Relaxed crystal structures

KLiBeO2 (C2/c), relaxed in r2SCAN:
{"group": "C2/c", "cell": {"a": 5.596, "b": 8.944, "c": 4.579, "beta": 117.81}, "sites": [["K", "4e", 0, 0.1263, 0.25], ["Li", "4e", 0, 0.7575, 0.25], ["Be", "4e", 0, 0.4944, 0.25], ["O", "8f", 0.1632, 0.3953, 0.0879]]}

Li2BaSe2 (I4/mmm), relaxed in r2SCAN:
{"group": "I4/mmm", "cell": {"a": 4.133, "c": 13.531}, "sites": [["Li", "4d", 0, 0.5, 0.25], ["Ba", "2a", 0, 0, 0], ["Se", "4e", 0, 0, 0.3622]]}

Li2BaSe2 (P-3m1), relaxed in r2SCAN:
{"group": "P-3m1", "cell": {"a": 4.467, "c": 7.428}, "sites": [["Ba", "1a", 0, 0, 0], ["Li", "2d", "1/3", "2/3", 0.615], ["Se", "2d", "1/3", "2/3", 0.2698]]}

CsLiMgS2 (I-4m2), relaxed in r2SCAN:
{"group": "I-4m2", "cell": {"a": 4.192, "c": 14.168}, "sites": [["Cs", "2a", 0, 0, 0], ["Li", "2c", 0, 0.5, 0.25], ["Mg", "2d", 0, 0.5, 0.75], ["S", "4e", 0, 0, 0.3411]]}

Li4Sr3Ge2N6 (C2/m), relaxed in r2SCAN:
{"group": "C2/m", "cell": {"a": 6.143, "b": 9.991, "c": 6.307, "beta": 91.36}, "sites": [["Li", "8j", 0.1371, 0.3207, 0.8811], ["Sr", "2a", 0, 0, 0], ["Sr", "4h", 0, 0.1901, 0.5], ["Ge", "4i", 0.388, 0, 0.6792], ["N", "4i", 0.3014, 0, 0.3694], ["N", "8j", 0.2039, 0.3441, 0.1982]]}

CsLiZnO2 (I-4m2), relaxed in r2SCAN:
{"group": "I-4m2", "cell": {"a": 3.569, "c": 11.925}, "sites": [["Cs", "2a", 0, 0, 0], ["Li", "2c", 0, 0.5, 0.25], ["Zn", "2d", 0, 0.5, 0.75], ["O", "4e", 0, 0, 0.3252]]}

CsLiZnO2 (C2/c), relaxed in r2SCAN:
{"group": "C2/c", "cell": {"a": 6.24, "b": 9.872, "c": 5.523, "beta": 120.37}, "sites": [["Cs", "4e", 0, 0.1298, 0.25], ["Li", "4e", 0, 0.7558, 0.25], ["Zn", "4e", 0, 0.4893, 0.25], ["O", "8f", 0.161, 0.3807, 0.0772]]}

Li3SeF (Pm-3m), relaxed in r2SCAN:
{"group": "Pm-3m", "cell": {"a": 3.961}, "sites": [["F", "1a", 0, 0, 0], ["Se", "1b", 0.5, 0.5, 0.5], ["Li", "3d", 0.5, 0, 0]]}
